Relaxed crystal structures

SrMnI4 (I41/a), relaxed in r2SCAN+U+rVV10:
{"group": "I4_1/a", "origin": 2, "cell": {"a": 7.541, "c": 16.43}, "sites": [["Sr", "4a", 0, 0.25, 0.125], ["Mn", "4b", 0, 0.25, 0.625], ["I", "16f", 0.1675, 0.0158, 0.2918]]}

MnI2 (I-42d), relaxed in r2SCAN+U+rVV10:
{"group": "I-42d", "cell": {"a": 6.233, "c": 12.021}, "sites": [["Mn", "4a", 0, 0, 0], ["I", "8d", 0.2641, 0.25, 0.125]]}

MnI2 (Pnnm), relaxed in r2SCAN+U+rVV10:
{"group": "Pnnm", "cell": {"a": 6.685, "b": 7.178, "c": 4.195}, "sites": [["Mn", "2a", 0, 0, 0], ["I", "4g", 0.2606, 0.342, 0]]}

MnCrI4 (P21212), relaxed in r2SCAN+U+rVV10:
{"group": "P2_12_12", "cell": {"a": 6.723, "b": 7.386, "c": 8.14}, "sites": [["Cr", "2a", 0, 0, 0.1243], ["Mn", "2a", 0, 0, 0.6294], ["I", "4c", 0.2651, 0.3513, 0.1182], ["I", "4c", 0.2666, 0.3482, 0.6288]]}

Mn2CrI6 (Pnnm), relaxed in r2SCAN+U+rVV10:
{"group": "Pnnm", "cell": {"a": 6.725, "b": 7.35, "c": 12.281}, "sites": [["Cr", "2a", 0, 0, 0], ["Mn", "4e", 0, 0, 0.3354], ["I", "4g", 0.2603, 0.3491, 0], ["I", "8h", 0.2656, 0.3489, 0.3363]]}

LiMnI3 (P6322), relaxed in r2SCAN+U+rVV10:
{"group": "P6_322", "cell": {"a": 7.213, "c": 6.704}, "sites": [["Li", "2b", 0, 0, 0.25], ["Mn", "2c", "1/3", "2/3", 0.25], ["I", "6g", 0.3337, 0, 0]]}
